Relaxed structures: Fdd2 Sr3P4(100) on I-43d Bi4Si3O12(110)

3 cells of Sr3P4(100) on 2 of Bi4Si3O12(110), with [011] along [1-1-1]; the film is strained by +1.3% and −3.7% in the plane and +1.1% along its normal. The learned potential PET-MAD placed the film on the substrate, for up to three pairs of terminations. DFT then relaxed up to 6 Å on each side of the interface, with the rest of the substrate held and the rest of the film rigid, and the same atoms of each slab alone.

The interface (40 Bi, 120 O, 84 P, 30 Si and 63 Sr atoms), relaxed in r2SCAN+rVV10:
337
Lattice="8.8671 0 0 2.9557 16.7199 0 0 0 57.6" pbc="T T F"
O 7.631 4.658 6.65
O 4.675 13.018 6.65
Bi 5.412 4.82 7.365
Bi 2.457 13.18 7.365
O 4.098 3.221 7.609
O 10.01 11.581 7.609
O 8.679 2.297 7.793
O 5.723 10.657 7.793
Si 8.131 3.811 7.924
Si 5.176 12.171 7.924
Bi 9.54 7.048 8.266
Bi 6.585 15.408 8.266
O 4.181 0.701 8.517
O 10.093 9.061 8.517
O 6.651 3.698 8.689
O 3.696 12.058 8.689
O 4.493 8.1 8.764
O 10.405 16.459 8.764
Si 3.809 2.229 8.864
O 9.15 4.697 8.871
Si 9.72 10.589 8.864
O 6.194 13.057 8.871
Bi 0.358 1.004 9.312
O 2.231 2.367 9.301
O 2.39 6.398 9.293
Bi 6.27 9.363 9.312
O 8.143 10.727 9.301
O 8.302 14.758 9.293
O 4.858 5.55 9.446
O 10.769 13.91 9.446
Si 3.929 6.907 9.669
Si 9.841 15.267 9.669
O 8.359 7.369 9.984
O 5.404 15.729 9.984
O 4.603 2.641 10.25
O 10.514 11.001 10.25
Bi 1.614 4.24 10.551
Bi 7.526 12.6 10.551
Bi 6.087 4.132 10.836
Bi 3.131 12.492 10.836
O 8.935 2.558 11.05
O 5.979 10.918 11.05
O 3.819 7.352 11.232
O 9.73 15.712 11.232
Si 8.132 6.8 11.503
Si 5.176 15.16 11.503
O 8.962 5.418 11.742
O 6.554 6.495 11.709
O 6.006 13.778 11.742
O 3.598 14.855 11.709
Bi 4.887 0.674 11.769
Bi 1.931 9.034 11.769
O 6.561 2.07 12.041
O 3.605 10.43 12.041
O 4.516 4.595 12.293
O 10.427 12.955 12.293
Si 8.137 2.074 12.43
Si 5.182 10.434 12.43
O 8.669 7.901 12.582
O 5.714 16.261 12.582
O 8.669 0.612 12.847
O 5.714 8.972 12.847
O 3.863 2.047 13.127
O 2.121 4.018 13.097
Bi 4.912 6.947 13.058
O 9.774 10.407 13.127
O 8.032 12.378 13.097
Bi 10.824 15.307 13.058
Si 3.695 3.657 13.326
Si 9.606 12.017 13.326
O 2.758 8.207 13.642
O 8.669 16.567 13.642
O 8.296 3.067 13.716
O 5.34 11.426 13.716
Bi 1.957 0.736 14.231
Bi 9.346 4.916 14.231
Bi 7.868 9.096 14.231
Bi 6.39 13.275 14.231
O 6.818 7.246 14.745
O 3.863 15.606 14.745
O 4.236 4.027 14.819
O 10.147 12.387 14.819
Si 2.217 7.837 15.136
Si 8.128 16.197 15.136
O 2.385 6.227 15.334
O 8.296 14.587 15.334
Bi 6.39 2.767 15.403
O 9.51 8.198 15.364
Bi 3.434 11.127 15.403
O 6.554 16.558 15.364
O 7.191 4.792 15.614
O 4.236 13.152 15.614
O 1.28 3.721 15.879
O 7.191 12.081 15.879
Si 6.65 6.27 16.041
Si 3.695 14.63 16.041
O 6.037 0.357 16.202
O 3.081 8.717 16.202
O 5.076 6.287 16.467
O 10.988 14.647 16.467
O 1.604 1.249 16.717
O 8.032 2.234 16.748
Bi 3.434 4.857 16.678
O 7.515 9.609 16.717
O 5.076 10.594 16.748
Bi 9.346 13.217 16.678
Si 0.739 2.612 16.945
Si 6.65 10.972 16.945
O 5.34 3.246 17.262
O 7.515 6.754 17.336
O 2.385 11.606 17.262
O 4.559 15.114 17.336
Bi 2.997 0 17.851
Bi 7.431 0 17.851
Bi 4.475 8.36 17.851
Bi 8.908 8.36 17.851
O 0.907 3.246 18.439
O 3.081 6.754 18.365
O 6.818 11.606 18.439
O 8.993 15.114 18.365
Si 5.172 2.612 18.756
Si 2.217 10.972 18.756
O 6.037 1.249 18.984
O 3.599 2.234 18.954
Bi 7.868 4.857 19.023
O 3.081 9.609 18.984
O 9.51 10.594 18.954
Bi 4.912 13.217 19.023
O 9.51 6.287 19.234
O 6.554 14.647 19.234
O 1.603 0.382 19.492
O 7.463 8.665 19.524
Si 2.219 6.267 19.678
Si 8.114 14.64 19.666
O 2.793 12.075 19.797
O 5.641 3.712 19.858
O 2.824 4.776 20.09
O 8.671 13.155 20.052
Bi 1.923 2.711 20.284
Bi 7.873 11.107 20.303
O 3.825 14.595 20.276
O 6.751 6.154 20.372
O 4.979 8.057 20.358
O 11.05 16.589 20.438
Si 6.573 7.771 20.575
Si 3.763 16.183 20.586
O 8.748 4.111 20.824
O 5.889 12.691 20.939
O 2.377 7.175 21.007
O 8.335 15.612 20.97
Bi 10.738 13.313 21.334
Bi 6.397 0.72 21.475
Bi 4.76 4.768 21.456
Bi 3.334 9.035 21.489
O 5.352 10.363 21.946
O 9.822 11.462 21.951
O 7.046 8.126 22.097
O 4.422 16.483 22.056
O 3.692 2.995 22.208
Si 5.215 11.953 22.196
O 8.672 2.118 22.344
Si 8.166 3.666 22.259
O 6.518 3.644 22.446
O 3.625 12.339 22.424
Bi 9.26 7.087 23.063
O 10.148 9.142 23.108
Bi 6.599 15.393 23.086
O 10.162 16.409 23.215
O 4.445 0.675 23.262
O 8.581 4.713 23.427
O 4.044 8.045 23.39
Si 9.541 10.633 23.355
O 7.906 10.635 23.451
Si 3.776 2.159 23.646
O 10.896 13.938 23.633
O 5.776 12.44 23.662
Bi 0.464 0.708 23.817
Bi 6.221 9.24 23.753
Si 9.96 15.132 24.224
O 2.327 1.835 24.322
O 8.381 14.676 24.273
O 1.968 6.627 24.475
Bi 6.638 4.504 24.617
Bi 3.653 12.777 24.576
O 4.645 3.014 24.727
O 10.07 11.408 24.686
Si 3.324 7.489 24.768
P 7.581 7.388 25.181
Sr 7.739 12.418 25.265
P 5.13 15.066 25.382
O 4.321 6.5 25.593
P 7.926 2.517 25.676
O 10.499 15.48 25.697
O 2.955 8.628 25.905
P 9.573 3.998 26.31
P 7.922 9.323 26.355
Sr 3.806 4.399 26.566
Sr 1.649 1.245 26.854
Sr 9.915 6.933 26.865
Sr 10.639 10.466 26.935
Sr 8.76 16.32 27.061
Sr 5.11 8.263 27.219
Sr 2.951 14.394 27.49
P 5.905 15.503 27.454
Sr 7.406 3.315 28.31
P 8.937 13.418 28.302
P 1.323 4.012 28.438
P 7.83 9.163 28.498
P 4.28 11.356 28.475
P 5.93 5.67 28.61
P 8.276 0.293 28.806
P 6.992 14.224 28.794
P 2.947 2.648 29.112
P 9.694 8.426 29.452
P 2.566 12.171 29.625
P 4.298 6.615 29.692
P 6.412 0.987 29.766
Sr 8.65 11.168 30.551
Sr 3.633 0.032 30.658
Sr 1.665 5.74 30.81
Sr 7.084 7.445 30.833
Sr 3.434 9.427 30.756
Sr 10.287 14.9 30.814
Sr 5.215 3.787 30.872
Sr 5.134 13.009 30.903
Sr 0.38 2.008 30.991
P 6.331 0.98 31.969
P 4.361 6.554 31.969
P 2.39 12.127 31.969
P 8.059 4.765 32.197
P 6.088 10.338 32.197
P 4.118 15.911 32.197
P 3.626 4.767 33.067
P 10.522 10.34 33.067
P 8.552 15.914 33.067
P 1.902 0.979 33.288
P 8.798 6.552 33.288
P 6.828 12.125 33.288
Sr 4.631 1.918 34.377
Sr 0.963 3.78 34.432
Sr 2.661 7.491 34.377
Sr 7.86 9.353 34.432
Sr 9.557 13.064 34.377
Sr 5.889 14.927 34.432
Sr 8.124 0.008 34.498
Sr 6.153 5.581 34.498
Sr 4.183 11.155 34.498
P 1.966 0.988 35.598
P 8.862 6.561 35.598
P 6.892 12.134 35.598
P 7.134 2.851 35.805
P 5.164 8.424 35.805
P 3.193 13.998 35.805
P 3.685 0.067 36.678
P 1.714 5.64 36.678
P 8.611 11.213 36.678
P 5.409 3.777 36.878
P 3.439 9.351 36.878
P 10.335 14.924 36.878
Sr 6.386 0.994 38.047
Sr 2.699 2.8 37.977
Sr 4.416 6.567 38.047
Sr 9.596 8.373 37.977
Sr 2.445 12.141 38.047
Sr 7.625 13.947 37.977
Sr 8.078 4.705 38.106
Sr 6.108 10.278 38.106
Sr 4.137 15.851 38.106
P 5.346 3.767 39.185
P 3.375 9.34 39.185
P 10.272 14.914 39.185
P 9.044 1.978 39.413
P 7.074 7.551 39.413
P 5.103 13.124 39.413
P 4.611 1.98 40.283
P 2.641 7.554 40.283
P 9.537 13.127 40.283
P 0.916 3.765 40.504
P 7.813 9.338 40.504
P 5.843 14.912 40.504
Sr 1.949 0.993 41.648
Sr 3.646 4.705 41.593
Sr 8.845 6.567 41.648
Sr 10.542 10.278 41.593
Sr 6.875 12.14 41.648
Sr 8.572 15.851 41.593
Sr 7.138 2.795 41.715
Sr 5.168 8.368 41.715
Sr 3.197 13.941 41.715
P 0.981 3.774 42.814
P 7.877 9.348 42.814
P 5.907 14.921 42.814
P 8.12 0.065 43.022
P 6.149 5.638 43.022
P 4.179 11.211 43.022
P 2.699 2.853 43.895
P 9.596 8.427 43.895
P 7.625 14 43.895
P 6.394 0.991 44.094
P 4.424 6.564 44.094
P 2.453 12.137 44.094
Sr 5.415 3.803 45.225
Sr 1.635 5.498 45.201
Sr 3.445 9.376 45.225
Sr 8.531 11.072 45.201
Sr 10.342 14.95 45.225
Sr 6.561 16.645 45.201
Sr 9.07 1.952 45.314
Sr 7.1 7.526 45.314
Sr 5.129 13.099 45.314
P 6.33 1.005 46.329
P 4.36 6.578 46.329
P 2.389 12.151 46.329
P 7.982 4.22 47.149
P 6.012 9.793 47.149
P 4.041 15.367 47.149
P 3.576 4.857 47.492
P 10.473 10.43 47.492
P 8.502 16.003 47.492
P 1.817 0.746 47.551
P 8.713 6.319 47.551
P 6.743 11.893 47.551
Sr 4.389 2.134 48.344
Sr 2.419 7.707 48.344
Sr 9.316 13.28 48.344
Sr 8.054 0.406 48.77
Sr 6.083 5.98 48.77
Sr 4.113 11.553 48.77
Sr 1.242 4.345 49.519
Sr 8.139 9.919 49.519
Sr 6.169 15.492 49.519
P 1.703 1.38 49.783
P 8.6 6.953 49.783
P 6.629 12.526 49.783
P 3.501 1.413 50.962
P 1.53 6.986 50.962
P 8.427 12.56 50.962

The strained slab of Fdd2 Sr3P4(100) alone (84 P and 63 Sr atoms), relaxed in r2SCAN+rVV10:
147
Lattice="8.8671 0 0 2.9557 16.7199 0 0 0 40.32" pbc="T T F"
P 6.335 8.045 7.241
P 8.468 2.546 7.265
P 0.747 4.029 8.314
P 7.484 9.539 8.273
P 5.587 15.14 8.426
Sr 1.525 1.179 9.037
Sr 8.329 6.742 8.973
Sr 6.391 12.283 8.972
P 9.017 13.404 9.334
Sr 8.302 16.179 9.295
Sr 3.401 4.94 9.38
Sr 10.124 10.591 9.357
Sr 5.021 8.569 9.738
Sr 3.047 14.186 9.655
Sr 7.124 3.014 9.768
P 0.989 3.838 10.593
P 7.766 9.363 10.568
P 3.98 11.312 10.613
P 5.884 15.008 10.604
P 8.022 0.159 10.746
P 6.005 5.688 10.714
P 7.837 13.777 11.197
P 2.853 2.713 11.329
P 9.667 8.273 11.308
P 4.32 6.571 11.849
P 6.307 1.009 11.858
P 2.335 12.174 11.855
Sr 3.59 0.092 12.884
Sr 1.619 5.624 12.875
Sr 3.282 9.365 12.937
Sr 8.544 11.111 12.869
Sr 5.133 13.031 12.944
Sr 9.086 1.943 13
Sr 5.28 3.788 12.983
Sr 7.097 7.48 12.978
Sr 10.224 14.941 12.971
P 6.274 0.978 14.109
P 4.304 6.552 14.109
P 2.333 12.125 14.109
P 8.002 4.763 14.337
P 6.032 10.336 14.337
P 4.061 15.909 14.337
P 3.569 4.765 15.207
P 10.466 10.338 15.207
P 8.495 15.912 15.207
P 1.845 0.976 15.428
P 8.741 6.55 15.428
P 6.771 12.123 15.428
Sr 4.574 1.916 16.517
Sr 2.604 7.489 16.517
Sr 9.5 13.062 16.517
Sr 8.067 0.006 16.638
Sr 0.906 3.778 16.572
Sr 6.096 5.579 16.638
Sr 7.803 9.351 16.572
Sr 4.126 11.153 16.638
Sr 5.832 14.925 16.572
P 1.909 0.986 17.738
P 8.805 6.559 17.738
P 6.835 12.132 17.738
P 7.077 2.849 17.945
P 5.107 8.422 17.945
P 3.137 13.996 17.945
P 3.628 0.065 18.819
P 1.657 5.638 18.819
P 8.554 11.211 18.819
P 5.352 3.776 19.018
P 3.382 9.349 19.018
P 10.278 14.922 19.018
Sr 2.642 2.798 20.117
Sr 9.539 8.371 20.117
Sr 7.568 13.945 20.117
Sr 6.329 0.992 20.187
Sr 8.021 4.702 20.247
Sr 4.359 6.566 20.187
Sr 6.051 10.276 20.247
Sr 2.388 12.139 20.187
Sr 4.08 15.849 20.247
P 5.289 3.765 21.325
P 3.318 9.338 21.325
P 10.215 14.912 21.325
P 8.987 1.976 21.553
P 7.017 7.549 21.553
P 5.046 13.122 21.553
P 4.554 1.978 22.423
P 2.584 7.552 22.423
P 9.48 13.125 22.423
P 0.86 3.763 22.644
P 7.756 9.336 22.644
P 5.786 14.91 22.644
Sr 3.589 4.702 23.733
Sr 10.486 10.276 23.733
Sr 8.515 15.849 23.733
Sr 1.892 0.991 23.788
Sr 8.788 6.565 23.788
Sr 6.818 12.138 23.788
Sr 7.081 2.793 23.855
Sr 5.111 8.366 23.855
Sr 3.141 13.939 23.855
P 0.924 3.772 24.954
P 7.82 9.346 24.954
P 5.85 14.919 24.954
P 8.063 0.062 25.162
P 6.092 5.636 25.162
P 4.122 11.209 25.162
P 2.643 2.851 26.035
P 9.539 8.425 26.035
P 7.569 13.998 26.035
P 6.337 0.989 26.234
P 4.367 6.562 26.234
P 2.397 12.136 26.234
Sr 1.578 5.497 27.341
Sr 8.475 11.07 27.341
Sr 6.504 16.643 27.341
Sr 5.359 3.801 27.365
Sr 3.388 9.374 27.365
Sr 10.285 14.948 27.365
Sr 9.013 1.95 27.454
Sr 7.043 7.524 27.454
Sr 5.072 13.097 27.454
P 6.273 1.003 28.469
P 4.303 6.576 28.469
P 2.333 12.149 28.469
P 7.925 4.218 29.289
P 5.955 9.791 29.289
P 3.984 15.365 29.289
P 3.519 4.855 29.632
P 10.416 10.428 29.632
P 8.446 16.001 29.632
P 1.76 0.744 29.69
P 8.657 6.317 29.69
P 6.686 11.89 29.69
Sr 4.332 2.132 30.484
Sr 2.362 7.705 30.484
Sr 9.259 13.278 30.484
Sr 7.997 0.404 30.91
Sr 6.026 5.978 30.91
Sr 4.056 11.551 30.91
Sr 1.185 4.343 31.659
Sr 8.082 9.917 31.659
Sr 6.112 15.49 31.659
P 1.646 1.378 31.923
P 8.543 6.951 31.923
P 6.572 12.524 31.923
P 3.444 1.411 33.102
P 1.473 6.984 33.102
P 8.37 12.558 33.102
